Relaxed surfaces of BaAl2In2 (I4/mmm)

Miller indices refer to the conventional cell with roughly a = 4.6 Å, c = 12.4 Å. A slab's termination, or an adsorbate's site, needn't be the most stable one. Unless it was free, the lattice is the bulk crystal's, which may come from another functional.

A (001) slab (12 Al, 6 Ba and 12 In atoms), relaxed in r2SCAN+rVV10 with the first 16 atoms held:
30
Lattice="6.6981 0 0 0 6.6981 0 0 0 33.4402" pbc="T T F"
In 0 0 12.349
In 3.349 3.349 12.349
Ba 3.349 0 13.78
Ba 0 3.349 13.78
In 0 0 15.212
In 3.349 3.349 15.212
Al 1.675 1.675 16.72
Al 5.024 1.675 16.72
Al 1.675 5.024 16.72
Al 5.024 5.024 16.72
In 3.349 0 18.229
In 0 3.349 18.229
Ba 0 0 19.66
Ba 3.349 3.349 19.66
In 3.349 0 21.092
In 0 3.349 21.092
Ba 0 0 8.155
In 3.349 0 9.202
In 0 3.349 9.211
Al 1.705 1.701 10.831
Al 4.993 1.701 10.831
Al 1.705 4.997 10.831
Al 4.993 4.997 10.831
Al 1.705 1.648 22.609
Al 4.993 1.648 22.609
Al 1.705 5.05 22.609
Al 4.993 5.05 22.609
In 0 0 24.229
In 3.349 3.349 24.239
Ba 0 3.349 25.285

A (103) slab (10 Al, 5 Ba and 10 In atoms), relaxed in r2SCAN+rVV10:
25
Lattice="4.7363 0 0 -2.3681 9.2221 0 0 0 29.3894" pbc="T T F"
In -0.003 8.132 7.761
Al 2.365 1.581 8.194
Ba 2.365 5.523 8.503
In -0.004 2.779 8.915
Al 2.367 9.172 9.41
Al -0.001 7.663 10.621
In -0.006 4.808 11.067
Ba 2.367 1.96 11.749
In 2.366 8.333 12.124
Al 2.363 5.556 12.441
Al 0.001 3.94 13.766
In 0 1.138 14.253
Ba 0 7.498 14.695
In 2.368 4.636 15.137
Al 2.368 1.835 15.623
Al 0.005 0.218 16.948
In 2.37 6.663 17.266
Ba 0.001 3.814 17.64
In 2.374 0.966 18.323
Al 0.001 7.333 18.768
Al 2.369 5.825 19.98
In 2.372 2.996 20.474
Ba 0.003 0.252 20.886
Al 0.003 4.193 21.195
In 0.003 6.864 21.628

A (118) slab (32 Al, 16 Ba and 32 In atoms), relaxed in r2SCAN+rVV10:
80
Lattice="13.3962 0 0 3.3491 14.6299 0 0 0 26.639" pbc="T T F"
Ba 10.27 14.285 8.14
Al 9.073 5.33 8.249
Al 2.397 5.357 8.179
In 7.226 3.351 8.35
In 13.899 3.422 8.259
Al 4.932 4.935 8.776
Al 11.621 4.934 8.769
In 13.872 14.479 8.87
In 6.963 14.524 8.976
In 13.651 6.845 9.147
In 6.956 6.828 9.192
Ba 13.629 10.948 9.273
Ba 6.865 10.973 9.343
Al 11.723 2.237 9.862
Al 4.951 2.254 9.857
Al 1.818 1.776 10.046
Al 8.787 1.776 10.103
In 3.61 11.481 10.311
In 10.368 11.52 10.342
Ba 3.52 7.831 10.568
Ba 10.221 7.833 10.586
In 3.089 4.188 10.764
In 9.858 4.22 10.836
Al 5.13 13.753 11.062
Al 12.06 13.777 11.124
Al 8.444 13.465 11.286
Al 15.138 13.456 11.268
In 6.931 8.429 11.843
In 13.639 8.437 11.805
In 6.597 1.11 11.903
In 13.239 1.101 11.971
Ba 6.627 4.723 12.184
Ba 13.332 4.739 12.181
Al 8.645 10.637 12.449
Al 15.334 10.627 12.458
Al 4.889 10.305 12.712
Al 11.637 10.334 12.693
Ba 3.34 1.63 13.236
In 6.598 12.482 13.198
In 13.342 12.482 13.288
Ba 10.056 1.69 13.403
In 3.403 5.468 13.351
In 10.148 5.468 13.441
Al 5.109 7.616 13.946
Al 11.856 7.645 13.927
Al 8.101 7.313 14.19
Al 14.807 7.323 14.181
Ba 3.413 13.21 14.458
Ba 10.118 13.226 14.455
In 6.8 2.21 14.736
In 13.553 2.219 14.668
In 3.106 9.513 14.834
In 9.815 9.521 14.796
Al 1.608 4.494 15.371
Al 8.301 4.485 15.353
Al 4.686 4.173 15.515
Al 11.616 4.197 15.577
In 6.887 13.73 15.803
In 13.657 13.762 15.875
Ba 6.524 10.117 16.053
Ba 13.225 10.119 16.071
In 6.378 6.43 16.297
In 13.135 6.469 16.328
Al 4.609 1.544 16.536
Al 11.579 1.544 16.593
Al 1.673 1.083 16.777
Al 8.445 1.066 16.782
Ba 9.88 6.977 17.296
Ba 3.117 7.002 17.366
In 9.79 11.122 17.447
In 3.095 11.105 17.492
In 9.782 3.426 17.663
In 2.873 3.471 17.769
Al 5.124 13.016 17.87
Al 11.813 13.015 17.863
In 9.519 14.599 18.289
Al 7.673 12.62 18.39
In 16.243 14.528 18.38
Ba 6.475 3.665 18.499
Al 14.348 12.593 18.46

A (105) slab (24 Al, 12 Ba and 24 In atoms), relaxed in r2SCAN+rVV10:
60
Lattice="9.4725 0 0 -2.3681 13.2203 0 0 0 28.4395" pbc="T T F"
Ba 9.236 0.207 8.029
In 6.384 2.793 8.261
In 1.66 3.056 8.316
Al 7.215 5.41 8.649
Al 2.536 5.564 8.618
Al 4.104 3.401 9.587
Al 8.743 3.377 9.627
In 0.103 6.173 9.645
In 4.857 6.196 9.698
In 4.435 11.78 9.924
Ba 2.286 9.038 9.977
Ba 7.041 9.011 10.02
In -0.262 11.774 9.966
Al 2.487 1.309 10.495
Al 7.186 1.297 10.64
Al 2.113 12.409 11.462
Al 6.79 12.388 11.521
In 0.148 1.936 11.915
In 4.838 1.96 11.927
Ba 2.309 4.747 12.266
Ba 7.027 4.753 12.28
In -0.116 7.577 12.271
In 4.599 7.607 12.264
Al 0.094 10.44 12.468
Al 4.826 10.461 12.461
Al 2.258 8.086 13.726
Al 6.981 8.092 13.704
In 2.491 10.9 13.91
In 7.227 10.889 13.929
Ba 2.373 0.479 14.193
Ba 7.1 0.51 14.246
In -0.123 3.32 14.511
In 4.613 3.309 14.529
Al 0.124 6.117 14.735
Al 4.846 6.123 14.714
Al 2.278 3.748 15.979
Al 7.01 3.768 15.972
In 2.505 6.602 16.175
In 7.22 6.632 16.168
Ba 0.077 9.456 16.159
Ba 4.795 9.462 16.173
In 2.266 12.249 16.512
In 6.957 12.273 16.524
Al 0.314 1.821 16.918
Al 4.992 1.8 16.978
Al -0.081 12.912 17.799
Al 4.617 12.9 17.944
Ba 0.063 5.198 18.419
In 2.669 2.429 18.516
In 7.367 2.435 18.474
Ba 4.818 5.171 18.462
In 2.247 8.013 18.741
In 7.002 8.036 18.794
Al -1.639 10.832 18.812
Al 3 10.808 18.853
Al 4.569 8.645 19.822
Al -0.111 8.798 19.791
In 5.445 11.153 20.123
In 0.721 11.416 20.178
Ba 0.237 0.782 20.411

A (105) slab (36 Al, 18 Ba and 36 In atoms), relaxed in r2SCAN+rVV10:
90
Lattice="9.4725 0 0 -2.3681 13.2203 0 0 0 34.7592" pbc="T T F"
Ba 9.155 0.231 8.019
In 6.301 2.84 8.222
In 1.573 3.099 8.294
Al 7.117 5.456 8.622
Al 2.443 5.61 8.58
Al 4.022 3.431 9.565
Al 8.656 3.417 9.603
In 0.007 6.216 9.612
In 4.757 6.23 9.686
Ba 2.188 9.076 9.948
In -0.324 11.793 9.913
In 4.362 11.81 9.913
Ba 6.934 9.049 9.985
Al 2.382 1.334 10.466
Al 7.084 1.334 10.601
Al 2.03 12.41 11.474
Al 6.74 12.394 11.518
In 0.05 1.955 11.892
In 4.736 1.97 11.899
Ba 2.195 4.785 12.203
Ba 6.926 4.788 12.232
In -0.241 7.635 12.24
In 4.479 7.661 12.255
Al -0.011 10.492 12.459
Al 4.733 10.511 12.468
Al 2.128 8.122 13.721
Al 6.868 8.13 13.703
In 2.387 10.911 13.935
In 7.138 10.908 13.957
Ba 2.273 0.506 14.172
Ba 7.009 0.516 14.19
In -0.234 3.366 14.449
In 4.491 3.361 14.448
Al 0.073 6.176 14.695
Al 4.796 6.175 14.693
Al 2.157 3.84 15.883
Al 6.887 3.841 15.875
In 2.466 6.622 16.137
In 7.198 6.628 16.124
Ba -0.036 9.485 16.28
Ba 4.694 9.491 16.273
In 2.177 12.327 16.482
In 6.918 12.329 16.497
Al 0.173 1.883 16.836
Al 4.897 1.878 16.835
Al -0.161 12.825 17.925
Al 4.563 12.82 17.923
In 2.559 2.377 18.277
In 7.29 2.375 18.262
Ba 0.043 5.212 18.486
Ba 4.772 5.218 18.479
In 2.27 8.082 18.622
In 7.011 8.075 18.635
Al 2.58 10.863 18.876
Al 7.322 10.862 18.885
Al -0.06 8.528 20.066
Al 4.664 8.528 20.064
In 0.245 11.342 20.311
In 4.97 11.337 20.31
Ba 0.096 0.967 20.569
Ba 4.832 0.977 20.587
In 2.349 3.793 20.824
In 7.071 3.795 20.803
Al 2.608 6.581 21.038
Al 7.341 6.573 21.056
Al 0.003 4.192 22.291
Al 4.747 4.211 22.3
In 0.257 7.043 22.504
In 4.977 7.068 22.52
Ba 7.282 9.916 22.528
Ba 2.541 9.918 22.556
In 0.001 12.733 22.861
In 4.686 12.748 22.867
Al 7.469 2.309 23.242
Al 2.706 2.293 23.285
Al 0.02 0.149 24.158
Al 4.723 0.149 24.293
In 0.375 2.893 24.846
In 5.06 2.91 24.846
Ba 2.548 5.628 24.811
Ba 7.274 5.654 24.774
In -0.021 8.473 25.073
In 4.73 8.487 25.147
Al 0.714 11.272 25.194
Al 5.553 11.286 25.156
Al 7.092 9.248 26.137
Al 2.294 9.094 26.179
In 3.163 11.605 26.465
In -1.565 11.863 26.537
Ba 7.422 1.252 26.74

A (116) slab (14 Al, 7 Ba and 14 In atoms), relaxed in r2SCAN+rVV10 with the first 13 atoms held:
35
Lattice="6.6981 0 0 0 11.6413 0 0 0 26.862" pbc="T T F"
Al 1.675 0.119 11.739
Al 5.024 0.119 11.739
Ba 0 5.94 11.739
In 0 2.327 12.196
In 3.349 6.663 12.975
Ba 3.349 3.05 13.431
Al 1.675 8.87 13.431
Al 5.024 8.87 13.431
In 3.349 11.078 13.887
In 0 3.773 14.666
Ba 0 0.159 15.123
Al 1.675 5.98 15.123
Al 5.024 5.98 15.123
In 0 4.075 8.085
Al 2.029 5.895 8.205
Al 4.669 5.895 8.205
Ba 0 0.223 8.478
In 0 7.806 8.573
In 3.349 0.704 9.378
Ba 3.349 8.842 9.979
Al 1.77 2.957 10.058
Al 4.928 2.957 10.058
In 3.349 5.174 10.589
In 0 9.498 11.177
In 0 8.242 15.685
In 3.349 0.926 16.273
Al 1.77 3.142 16.804
Al 4.928 3.142 16.804
Ba 3.349 8.898 16.883
In 3.349 5.396 17.484
In 0 9.935 18.289
Ba 0 5.876 18.384
Al 2.029 0.205 18.657
Al 4.669 0.205 18.657
In 0 2.024 18.777

A (107) slab (14 Al, 7 Ba and 14 In atoms), relaxed in r2SCAN+rVV10 with the first 14 atoms held:
35
Lattice="4.7363 0 0 -2.3681 17.5889 0 0 0 27.9094" pbc="T T F"
In 0 1.487 12.093
Al 0 14.108 12.254
Ba 2.368 4.198 12.65
Al 2.368 11.876 13.046
In 0 6.908 13.208
In 2.368 14.612 13.676
Al 0 9.644 13.838
Ba 0 17.323 14.233
Al 2.368 7.412 14.629
In 0 2.444 14.791
In 2.368 10.149 15.259
Al 0 5.18 15.421
Ba 0 12.859 15.817
Al 2.368 2.949 16.213
Ba 0 0.128 8.165
In 2.368 2.674 8.272
Al 2.368 5.193 9.31
Ba 2.368 13.222 9.757
Al 0 3.287 9.892
In 0 15.783 9.897
In 0 6.095 10.358
Al 2.368 1.007 10.679
Ba 2.368 8.679 11.11
In 0 11.298 11.493
Al 2.368 16.35 11.463
In 2.368 15.598 16.576
In 2.368 5.664 17.004
Al 0 0.894 17.203
Ba 0 8.277 17.408
Al 0 16.981 17.74
In 2.368 10.802 18.211
Al 2.368 13.59 18.581
In 2.368 2.008 18.871
Al 0 12.03 19.117
In 0 14.881 19.426

A (109) slab (18 Al, 9 Ba and 18 In atoms), relaxed in r2SCAN+rVV10 with the first 19 atoms held:
45
Lattice="4.7363 0 0 -2.3681 22.1095 0 0 0 28.9057" pbc="T T F"
In 0 1.183 12.188
In 0 11.076 12.429
Al 2.368 16.043 12.624
Ba 2.368 3.847 12.939
Al 0 13.76 13.253
In 2.368 18.727 13.448
In 0 6.51 13.689
Al 2.368 11.477 13.883
Ba 0 21.39 14.198
Al 0 9.194 14.513
In 2.368 14.161 14.708
In 0 1.945 14.948
Al 2.368 6.911 15.143
Ba 0 16.825 15.458
Al 0 4.629 15.773
In 2.368 9.595 15.967
In 2.368 19.488 16.208
Al 2.368 2.346 16.402
Ba 0 12.259 16.717
Ba 0.004 0.102 8.196
In 2.376 2.623 8.503
Ba 2.37 17.612 9.445
Al 2.366 5.08 9.689
In 0.005 20.138 9.773
Al 0.007 3.166 10.129
Ba 2.369 13.03 10.705
Al 2.369 0.764 10.769
In -0.002 5.94 10.782
In 0.001 15.568 11.012
Al 2.374 20.622 11.372
Ba 2.368 8.455 11.741
Al -0.001 18.286 12.013
Al -0.003 0.191 17.175
In 2.368 4.995 17.386
In 2.367 14.809 17.611
Al -0.001 20.853 17.573
Ba 0 7.561 17.979
Al 2.364 17.523 18.28
Al -0.002 15.957 18.895
In 2.363 1.215 19.004
In 2.369 10.002 18.973
In -0.005 18.746 19.198
Al 2.367 12.749 19.508
Al -0.001 11.169 19.96
In -0.001 13.893 20.628

A (105) slab (12 Al, 6 Ba and 12 In atoms), relaxed in r2SCAN+rVV10 with the first 12 atoms held:
30
Lattice="4.7363 0 0 -2.3681 13.2203 0 0 0 28.2106" pbc="T T F"
In 0 1.979 11.884
Ba 2.368 4.736 12.113
In 0 7.494 12.342
Al 0 10.286 12.64
Al 2.368 8.165 13.693
In 2.368 10.957 13.991
Ba 2.368 0.494 14.22
In 0 3.252 14.449
Al 0 6.044 14.746
Al 2.368 3.923 15.8
In 2.368 6.715 16.097
Ba 0 9.473 16.326
In 2.306 2.684 7.939
Ba 4.699 0.141 8.11
Al 2.38 5.296 8.698
Al -0.057 3.475 9.483
In 0.008 6.322 9.634
Ba 2.356 8.988 10.071
In -0.039 11.655 10.093
Al 2.364 1.319 10.538
Al 2.33 12.404 11.575
In 2.21 12.264 16.571
Al 0.28 1.83 16.936
Al -0.13 13.025 17.855
In 2.632 2.554 18.371
Ba 0.065 5.238 18.419
In 2.24 8.137 18.825
Al -1.628 10.966 18.938
Al -0.163 8.814 19.92
In 0.788 11.399 20.134

A (114) slab (24 Al, 12 Ba and 24 In atoms), relaxed in r2SCAN+rVV10 with the first 22 atoms held:
60
Lattice="9.5213 0 0 -4.712 12.5401 0 0 0 29.0567" pbc="T T F"
Ba 2.453 4.5 12.319
Ba 0.097 10.77 12.319
Al 7.214 0.922 13.424
In 4.515 1.697 13.395
Al 6.036 4.057 13.424
Al 4.858 7.192 13.424
In 2.159 7.967 13.395
Al 3.68 10.327 13.424
In -0.787 3.282 13.453
In -3.143 9.552 13.453
Ba 1.275 0.479 14.528
Ba -1.081 6.749 14.528
Al 4.858 0.037 15.633
Al 3.68 3.172 15.633
In 0.981 3.946 15.604
Al 2.502 6.307 15.633
Al 1.324 9.442 15.633
In -1.375 10.217 15.604
In 5.201 5.532 15.662
In 2.845 11.802 15.662
Ba 7.263 2.729 16.738
Ba 4.907 8.999 16.738
Ba -4.645 12.511 7.953
In -2.496 9.758 8.581
Al 2.646 2.263 8.825
In 0.186 3.553 8.784
Al 0.977 6.169 8.889
In 1.41 11.224 8.853
In 3.505 4.899 8.997
Al 0.069 8.734 9.036
Al -1.195 12.263 9.037
Ba 3.629 8.5 9.988
Ba 6.04 2.245 10.075
In 5.776 5.752 10.998
Al -2.316 8.247 11.023
Al -3.346 11.039 11.048
Al -1.053 4.827 11.056
In 3.4 11.958 11.097
Al -0.006 1.913 11.156
In 2.626 1.013 11.358
In 0.282 7.253 11.391
In 7.09 6.215 17.699
In 4.722 12.516 17.666
Al 0.2 5.316 17.9
Al 1.248 2.402 18.001
In 1.604 7.81 17.96
Al -1.171 8.73 18.009
Al -2.202 11.521 18.034
In 3.94 1.476 18.059
Ba 3.676 4.983 18.982
Ba 1.375 11.269 19.069
Al 6.199 7.505 20.019
Al 4.935 11.035 20.02
In 6.211 2.33 20.06
Al 8.739 1.059 20.167
Al 7.07 4.966 20.232
In 3.594 8.545 20.203
In 0.009 3.676 20.272
In -2.021 10.011 20.475
Ba 0.128 7.258 21.104

A (114) slab (12 Al, 6 Ba and 12 In atoms), relaxed in r2SCAN+rVV10 with the first 10 atoms held:
30
Lattice="6.6981 0 0 3.3491 8.9129 0 0 0 27.981" pbc="T T F"
Al 1.675 2.044 12.348
Al 5.024 2.044 12.348
In 3.349 8.703 12.319
In 6.698 4.297 12.377
Ba 3.349 5.242 13.453
In 6.698 6.186 14.528
In 3.349 1.78 14.586
Al 5.024 8.44 14.557
Al 8.373 8.44 14.557
Ba 6.698 2.725 15.662
In 6.698 5.29 7.828
Al 4.654 7.071 7.777
Al 8.742 7.071 7.777
In 3.349 0.029 7.957
Ba 6.698 1.394 8.966
In 3.349 2.313 9.931
Al 5.093 4.533 10.064
Al 8.303 4.533 10.064
In 3.349 6.716 10.273
Ba 6.698 7.753 11.307
In 3.349 3.796 16.586
Al 5.182 5.908 16.922
Al 8.214 5.908 16.922
In 3.349 8.154 16.893
Ba 3.349 0.303 17.965
Al 1.901 3.571 18.939
Al 4.797 3.571 18.939
In 6.698 1.476 19.125
In 6.698 5.673 19.409
Ba 3.349 6.669 20.049
